Relaxed structures from a DFT study of Te on W's site at the top of the slip by 1/2[1-11] on (110) in W (Im-3m)

They can include metastable forms and reference structures, such as a clean host or a free molecule. Learned potentials proposed many of the starting structures, and made any amorphous part.

A guest at one site (TeW119), relaxed in r2SCAN with the slip held:
120
Lattice="7.3183 -5.1748 0 1.8296 10.3497 0 0.4574 -1.2937 22.5901" pbc="T T T"
W 5.49 -3.882 1.026
W 1.83 -1.293 1.027
W 4.575 -1.294 1.028
W 7.318 -1.294 1.026
W 0.915 1.294 1.028
W 3.659 1.294 1.026
W 6.403 1.293 1.028
W 2.744 3.882 1.025
W 5.488 3.881 1.026
W 8.233 3.881 1.026
W 1.829 6.469 1.024
W 4.575 6.469 1.029
W 7.32 -5.174 3.269
W 3.66 -2.587 3.269
W 6.403 -2.587 3.269
W 2.745 0 3.269
W 5.488 0 3.269
W 8.235 -0.002 3.268
W 1.828 2.587 3.268
W 4.571 2.589 3.268
W 7.318 2.587 3.264
W 3.659 5.175 3.265
W 6.406 5.173 3.269
W 2.743 7.764 3.269
W 5.488 -3.883 5.505
W 1.834 -1.297 5.501
W 4.574 -1.293 5.515
W 7.314 -1.291 5.501
W 0.915 1.294 5.511
W 3.659 1.297 5.505
W 6.403 1.298 5.5
W 2.743 3.879 5.506
W 5.49 3.881 5.508
W 8.235 3.883 5.506
W 1.829 6.468 5.503
W 4.574 6.465 5.5
W 7.32 -5.196 7.733
W 3.662 -2.597 7.728
W 6.389 -2.578 7.737
W 2.758 -0.008 7.739
W 5.486 0.011 7.728
W 8.227 0.009 7.733
W 1.827 2.608 7.733
W 4.573 2.588 7.741
W 7.319 2.586 7.734
W 3.659 5.176 7.734
W 6.404 5.172 7.739
W 2.751 7.754 7.733
W 5.445 -3.884 10.004
W 1.85 -1.407 9.976
W 4.574 -1.294 9.968
W 7.297 -1.18 9.975
Te 0.917 1.297 10.019
W 3.705 1.292 10.005
W 6.406 1.311 9.976
W 8.217 3.832 9.983
W 2.756 3.933 9.982
W 5.487 3.88 9.983
W 1.831 6.468 9.999
W 4.572 6.451 9.976
W 6.854 -3.844 12.446
W 3.199 -1.293 12.418
W 5.949 -1.292 12.418
W 2.291 1.257 12.447
W 5.033 1.304 12.433
W 7.764 1.29 12.424
W 1.391 3.916 12.449
W 4.121 3.884 12.424
W 6.858 3.878 12.425
W 3.212 6.472 12.422
W 5.946 6.459 12.432
W 2.269 9.018 12.451
W 5.033 -2.586 14.661
W 7.775 -2.586 14.672
W 1.373 -0.001 14.673
W 4.114 -0.001 14.661
W 6.86 0 14.671
W 3.198 2.588 14.66
W 5.947 2.589 14.669
W 8.692 2.586 14.667
W 2.287 5.175 14.667
W 5.029 5.174 14.669
W 7.78 5.174 14.659
W 4.118 7.762 14.671
W 6.86 -3.88 16.897
W 3.205 -1.293 16.899
W 5.943 -1.294 16.899
W 2.287 1.294 16.897
W 5.029 1.295 16.9
W 7.775 1.292 16.901
W 1.373 3.881 16.902
W 4.117 3.883 16.902
W 6.862 3.879 16.902
W 3.202 6.47 16.902
W 5.949 6.466 16.899
W 2.286 9.056 16.902
W 5.032 -2.588 19.139
W 7.774 -2.588 19.137
W 1.373 0 19.138
W 4.116 0 19.139
W 6.861 0.001 19.137
W 3.202 2.588 19.139
W 5.946 2.587 19.137
W 8.692 2.588 19.14
W 2.286 5.175 19.139
W 5.031 5.176 19.138
W 7.775 5.175 19.139
W 4.117 7.761 19.137
W 6.862 -3.881 21.38
W 3.201 -1.294 21.381
W 5.946 -1.294 21.379
W 2.286 1.294 21.38
W 5.032 1.294 21.379
W 7.775 1.294 21.378
W 1.371 3.881 21.38
W 4.117 3.881 21.378
W 6.861 3.882 21.379
W 3.204 6.468 21.38
W 5.946 6.469 21.38
W 2.288 9.056 21.379

A guest at one site (TeW119), relaxed in r2SCAN with the slip held:
120
Lattice="7.3183 -5.1748 0 1.8296 10.3497 0 0.4574 -1.2937 22.5901" pbc="T T T"
W 5.488 -3.88 1.024
W 1.831 -1.295 1.023
W 4.573 -1.295 1.023
W 7.321 -1.296 1.025
W 0.914 1.293 1.025
W 3.656 1.296 1.026
W 6.402 1.292 1.021
W 2.746 3.883 1.02
W 5.492 3.879 1.025
W 8.233 3.882 1.024
W 1.827 6.471 1.026
W 4.574 6.469 1.023
W 7.319 -5.175 3.259
W 3.659 -2.587 3.277
W 6.399 -2.582 3.257
W 2.75 -0.003 3.257
W 5.491 0.003 3.262
W 8.233 0 3.265
W 1.829 2.586 3.269
W 4.573 2.587 3.267
W 7.319 2.589 3.269
W 3.657 5.172 3.262
W 6.398 5.177 3.257
W 2.749 7.757 3.257
W 5.479 -3.874 5.497
W 1.839 -1.301 5.498
W 4.576 -1.292 5.498
W 7.317 -1.289 5.503
W 0.932 1.316 5.464
W 3.665 1.291 5.504
W 6.396 1.284 5.501
W 2.751 3.891 5.5
W 5.483 3.883 5.503
W 8.216 3.859 5.463
W 1.831 6.464 5.503
W 4.571 6.466 5.499
W 3.659 -2.587 7.747
W 6.387 -2.543 7.744
W 2.791 0 7.742
W 5.493 0.002 7.744
W 8.234 0 7.74
W 1.845 2.613 7.736
W 4.574 2.588 7.741
W 7.303 2.563 7.736
W 3.655 5.171 7.745
W 6.357 5.175 7.742
W 2.762 7.718 7.745
Te 7.317 -5.177 7.773
W 5.451 -3.891 10.005
W 1.87 -1.286 10.01
W 4.577 -1.305 10.003
W 7.316 -1.29 9.984
W 0.925 1.339 10.041
W 3.666 1.296 9.983
W 6.393 1.296 9.988
W 8.224 3.84 10.045
W 2.755 3.878 9.991
W 5.48 3.878 9.986
W 1.829 6.467 9.982
W 4.571 6.477 10.003
W 6.867 -3.889 12.446
W 3.181 -1.298 12.428
W 5.944 -1.284 12.427
W 2.288 1.29 12.429
W 5.03 1.288 12.422
W 7.78 1.292 12.418
W 1.368 3.881 12.421
W 4.118 3.891 12.423
W 6.861 3.882 12.432
W 3.204 6.46 12.424
W 5.968 6.475 12.425
W 2.278 9.061 12.449
W 5.029 -2.585 14.671
W 7.775 -2.587 14.667
W 1.376 -0.003 14.671
W 4.119 0.001 14.67
W 6.863 0.001 14.665
W 3.203 2.587 14.665
W 5.945 2.588 14.666
W 8.692 2.587 14.667
W 2.284 5.173 14.665
W 5.028 5.174 14.669
W 7.772 5.179 14.672
W 4.119 7.759 14.671
W 6.86 -3.881 16.9
W 3.202 -1.294 16.901
W 5.948 -1.293 16.9
W 2.287 1.295 16.901
W 5.032 1.294 16.899
W 7.775 1.294 16.9
W 1.373 3.88 16.899
W 4.117 3.881 16.899
W 6.86 3.88 16.899
W 3.201 6.468 16.9
W 5.946 6.47 16.902
W 2.287 9.056 16.9
W 5.032 -2.587 19.137
W 7.776 -2.586 19.138
W 1.372 -0.001 19.137
W 4.118 0 19.137
W 6.862 0 19.134
W 3.202 2.586 19.135
W 5.945 2.588 19.138
W 8.689 2.587 19.137
W 2.288 5.174 19.137
W 5.031 5.174 19.136
W 7.776 5.175 19.137
W 4.116 7.762 19.138
W 6.861 -3.882 21.377
W 3.201 -1.293 21.377
W 5.946 -1.294 21.38
W 2.288 1.295 21.376
W 5.032 1.293 21.374
W 7.776 1.293 21.376
W 1.372 3.881 21.374
W 4.117 3.882 21.38
W 6.861 3.881 21.377
W 3.201 6.469 21.377
W 5.946 6.468 21.378
W 2.287 9.056 21.379

A guest at one site (TeW119), relaxed in r2SCAN with the slip held:
120
Lattice="7.3183 -5.1748 0 1.8296 10.3497 0 0.4574 -1.2937 22.5901" pbc="T T T"
W 5.483 -3.88 1.016
W 1.833 -1.298 1.015
W 4.574 -1.293 1.032
W 7.314 -1.289 1.016
W 0.915 1.294 1.017
W 3.665 1.293 1.015
W 6.407 1.297 1.02
W 2.744 3.88 1.027
W 5.489 3.881 1.025
W 8.233 3.883 1.028
W 1.829 6.468 1.026
W 4.572 6.464 1.02
W 7.3 -5.2 3.225
W 1.847 2.611 3.225
W 3.657 -2.589 3.258
W 6.395 -2.58 3.252
W 2.754 -0.008 3.252
W 5.491 0.003 3.258
W 8.231 0.005 3.267
W 4.581 2.587 3.267
W 7.311 2.578 3.265
W 3.666 5.184 3.266
W 6.396 5.176 3.268
W 2.747 7.758 3.267
W 5.439 -3.879 5.51
W 1.848 -1.337 5.512
W 4.575 -1.294 5.511
W 7.299 -1.25 5.514
Te 0.915 1.296 5.514
W 3.708 1.291 5.509
W 6.407 1.297 5.51
W 2.762 3.903 5.512
W 5.489 3.88 5.512
W 8.216 3.859 5.512
W 1.829 6.468 5.508
W 4.571 6.466 5.511
W 8.23 0.004 7.748
W 4.582 2.584 7.748
W 6.395 5.178 7.748
W 2.748 7.758 7.747
W 7.301 -5.195 7.794
W 3.655 -2.589 7.758
W 6.396 -2.58 7.764
W 2.752 -0.008 7.764
W 5.493 0.002 7.758
W 1.846 2.608 7.795
W 7.314 2.578 7.751
W 3.664 5.184 7.751
W 5.479 -3.877 10.01
W 1.834 -1.293 10.002
W 4.575 -1.293 9.973
W 7.313 -1.293 10.003
W 0.915 1.293 10.003
W 3.67 1.287 10.01
W 6.407 1.296 9.996
W 2.745 3.879 9.977
W 5.487 3.883 9.981
W 8.232 3.884 9.976
W 1.829 6.468 9.99
W 4.571 6.467 9.996
W 6.861 -3.881 12.433
W 3.208 -1.292 12.425
W 5.939 -1.298 12.426
W 2.286 1.295 12.432
W 5.031 1.301 12.433
W 7.775 1.292 12.427
W 1.369 3.885 12.419
W 4.114 3.88 12.415
W 6.865 3.882 12.414
W 3.203 6.47 12.426
W 5.945 6.459 12.434
W 2.292 9.055 12.419
W 5.031 -2.587 14.668
W 7.775 -2.588 14.665
W 1.373 0 14.666
W 4.117 -0.001 14.667
W 6.862 -0.001 14.666
W 3.201 2.59 14.666
W 5.946 2.588 14.663
W 8.689 2.589 14.664
W 2.288 5.174 14.663
W 5.032 5.174 14.665
W 7.776 5.173 14.665
W 4.116 7.764 14.665
W 6.861 -3.881 16.897
W 3.202 -1.294 16.898
W 5.946 -1.294 16.897
W 2.286 1.294 16.897
W 5.032 1.294 16.897
W 7.776 1.294 16.894
W 1.372 3.882 16.898
W 4.117 3.88 16.895
W 6.86 3.882 16.898
W 3.202 6.468 16.897
W 5.946 6.468 16.896
W 2.287 9.056 16.896
W 5.032 -2.587 19.135
W 7.776 -2.587 19.134
W 1.372 0 19.136
W 4.116 0 19.134
W 6.861 0 19.136
W 3.203 2.588 19.133
W 5.946 2.587 19.131
W 8.69 2.587 19.133
W 2.287 5.175 19.13
W 5.031 5.175 19.137
W 7.776 5.174 19.133
W 4.116 7.762 19.134
W 6.86 -3.88 21.376
W 3.203 -1.294 21.374
W 5.945 -1.295 21.375
W 2.287 1.294 21.376
W 5.029 1.296 21.377
W 7.775 1.291 21.371
W 1.375 3.879 21.376
W 4.117 3.883 21.372
W 6.864 3.879 21.377
W 3.199 6.47 21.378
W 5.947 6.47 21.375
W 2.287 9.056 21.376

A guest at one site (TeW119), relaxed in r2SCAN with the slip held:
120
Lattice="7.3183 -5.1748 0 1.8296 10.3497 0 0.4574 -1.2937 22.5901" pbc="T T T"
W 5.478 -3.873 1.011
W 1.84 -1.302 1.012
W 4.576 -1.291 1.015
W 7.316 -1.289 1.024
W 0.931 1.319 0.985
W 3.664 1.293 1.024
W 6.396 1.284 1.022
W 2.752 3.891 1.022
W 5.483 3.882 1.024
W 8.218 3.857 0.984
W 1.831 6.463 1.024
W 4.572 6.466 1.015
Te 7.318 -5.177 3.276
W 3.659 -2.587 3.272
W 6.385 -2.542 3.272
W 2.793 -0.002 3.27
W 5.491 0.003 3.272
W 8.233 0.001 3.27
W 1.847 2.611 3.271
W 4.574 2.588 3.271
W 7.302 2.565 3.271
W 3.656 5.171 3.272
W 6.355 5.178 3.27
W 2.763 7.716 3.272
W 5.478 -3.872 5.531
W 1.84 -1.302 5.531
W 4.577 -1.291 5.525
W 7.316 -1.29 5.514
W 3.664 1.293 5.514
W 6.397 1.284 5.516
W 2.752 3.891 5.517
W 5.484 3.881 5.514
W 1.832 6.464 5.515
W 4.57 6.466 5.525
W 0.933 1.319 5.555
W 8.215 3.857 5.555
W 3.66 -2.588 7.741
W 8.233 0 7.748
W 1.831 2.587 7.745
W 4.574 2.588 7.748
W 7.318 2.587 7.746
W 7.318 -5.175 7.755
W 6.401 -2.582 7.761
W 2.751 -0.002 7.759
W 5.49 0.004 7.752
W 3.657 5.171 7.752
W 6.397 5.178 7.759
W 2.747 7.757 7.76
W 5.489 -3.881 9.989
W 1.83 -1.295 9.987
W 4.575 -1.295 9.994
W 7.319 -1.295 9.986
W 0.914 1.293 9.99
W 3.655 1.299 9.988
W 6.401 1.293 9.996
W 2.745 3.884 9.995
W 5.493 3.876 9.986
W 8.235 3.879 9.989
W 1.827 6.469 9.987
W 4.574 6.471 9.994
W 6.86 -3.881 12.423
W 3.2 -1.296 12.423
W 5.947 -1.292 12.421
W 2.289 1.292 12.425
W 5.033 1.29 12.424
W 7.777 1.296 12.427
W 1.373 3.879 12.424
W 4.116 3.883 12.423
W 6.859 3.883 12.421
W 3.201 6.467 12.422
W 5.946 6.47 12.424
W 2.286 9.058 12.422
W 5.031 -2.587 14.663
W 7.775 -2.587 14.664
W 1.371 -0.001 14.662
W 4.117 0 14.663
W 6.861 0 14.661
W 3.202 2.586 14.661
W 5.945 2.588 14.665
W 8.69 2.588 14.662
W 2.287 5.175 14.664
W 5.032 5.175 14.662
W 7.776 5.175 14.663
W 4.116 7.762 14.663
W 6.861 -3.881 16.895
W 3.201 -1.293 16.895
W 5.945 -1.294 16.897
W 2.288 1.294 16.894
W 5.032 1.293 16.892
W 7.776 1.294 16.894
W 1.373 3.88 16.891
W 4.116 3.882 16.897
W 6.862 3.88 16.894
W 3.201 6.469 16.894
W 5.946 6.469 16.896
W 2.287 9.056 16.896
W 5.03 -2.588 19.132
W 7.778 -2.589 19.133
W 1.371 0 19.133
W 4.114 0.002 19.133
W 6.86 -0.001 19.129
W 3.203 2.589 19.129
W 5.949 2.586 19.134
W 8.691 2.587 19.133
W 2.285 5.177 19.134
W 5.032 5.176 19.132
W 7.775 5.175 19.132
W 4.118 7.762 19.132
W 6.857 -3.876 21.366
W 3.207 -1.296 21.367
W 5.949 -1.29 21.372
W 2.286 1.293 21.377
W 5.031 1.294 21.376
W 7.776 1.294 21.377
W 1.373 3.881 21.377
W 4.114 3.878 21.372
W 6.855 3.883 21.367
W 3.205 6.464 21.366
W 5.946 6.469 21.384
W 2.287 9.056 21.368

A guest at one site (TeW119), relaxed in r2SCAN with the slip held:
120
Lattice="7.3183 -5.1748 0 1.8296 10.3497 0 0.4574 -1.2937 22.5901" pbc="T T T"
W 5.44 -3.88 1.027
W 1.848 -1.34 1.028
W 4.575 -1.294 1.028
W 7.299 -1.247 1.029
Te 0.915 1.297 1.026
W 3.708 1.291 1.026
W 6.406 1.297 1.028
W 2.76 3.903 1.029
W 5.488 3.881 1.028
W 8.218 3.858 1.028
W 1.829 6.468 1.028
W 4.572 6.466 1.028
W 7.301 -5.2 3.314
W 3.657 -2.59 3.284
W 6.393 -2.58 3.291
W 2.755 -0.008 3.29
W 5.491 0.003 3.284
W 8.231 0.005 3.276
W 1.847 2.611 3.314
W 4.58 2.586 3.275
W 7.311 2.578 3.278
W 3.666 5.184 3.278
W 6.398 5.176 3.275
W 2.747 7.758 3.275
W 5.483 -3.879 5.523
W 1.832 -1.298 5.523
W 4.574 -1.294 5.506
W 7.316 -1.289 5.523
W 0.915 1.294 5.522
W 3.665 1.292 5.523
W 6.406 1.298 5.518
W 2.744 3.88 5.512
W 5.489 3.881 5.514
W 8.234 3.882 5.512
W 1.83 6.468 5.514
W 4.571 6.464 5.518
W 7.318 -5.174 7.749
W 3.66 -2.586 7.749
W 6.402 -2.587 7.75
W 2.745 -0.001 7.749
W 5.488 -0.001 7.749
W 8.235 -0.002 7.747
W 1.83 2.588 7.749
W 4.572 2.59 7.746
W 6.406 5.172 7.747
W 2.742 7.763 7.747
W 7.317 2.586 7.752
W 3.66 5.177 7.753
W 5.489 -3.883 9.988
W 1.829 -1.293 9.989
W 4.574 -1.293 9.987
W 7.32 -1.291 9.99
W 0.915 1.293 9.987
W 3.659 1.294 9.989
W 6.403 1.296 9.984
W 2.744 3.879 9.99
W 5.489 3.882 9.993
W 8.232 3.88 9.99
W 1.828 6.469 9.993
W 4.575 6.467 9.985
W 6.86 -3.88 12.422
W 3.202 -1.295 12.421
W 5.946 -1.295 12.42
W 2.286 1.295 12.422
W 5.033 1.294 12.421
W 7.778 1.291 12.422
W 1.372 3.882 12.425
W 4.117 3.882 12.421
W 6.862 3.882 12.426
W 3.201 6.47 12.424
W 5.945 6.467 12.42
W 2.286 9.056 12.422
W 5.032 -2.587 14.663
W 7.776 -2.587 14.661
W 1.372 -0.001 14.662
W 4.116 0.001 14.66
W 6.86 0 14.663
W 3.202 2.588 14.66
W 5.946 2.587 14.658
W 8.69 2.586 14.662
W 2.287 5.175 14.657
W 5.031 5.175 14.665
W 7.776 5.174 14.66
W 4.117 7.762 14.661
W 6.86 -3.881 16.893
W 3.203 -1.294 16.892
W 5.945 -1.294 16.892
W 2.287 1.293 16.893
W 5.029 1.296 16.895
W 7.775 1.292 16.889
W 1.374 3.879 16.895
W 4.118 3.883 16.89
W 6.863 3.879 16.895
W 3.2 6.47 16.896
W 5.947 6.469 16.892
W 2.287 9.056 16.894
W 5.031 -2.587 19.14
W 7.772 -2.582 19.123
W 1.372 0 19.126
W 4.122 -0.002 19.123
W 6.864 0.005 19.129
W 3.2 2.586 19.134
W 5.946 2.587 19.133
W 8.692 2.589 19.135
W 2.287 5.175 19.133
W 5.028 5.17 19.129
W 7.77 5.177 19.124
W 4.12 7.757 19.123
W 2.304 1.319 21.334
W 2.269 9.029 21.335
W 6.851 -3.873 21.36
W 3.213 -1.302 21.361
W 5.949 -1.291 21.365
W 5.037 1.293 21.375
W 7.768 1.284 21.373
W 1.371 3.886 21.375
W 4.124 3.891 21.373
W 6.856 3.882 21.376
W 3.204 6.464 21.375
W 5.943 6.467 21.366
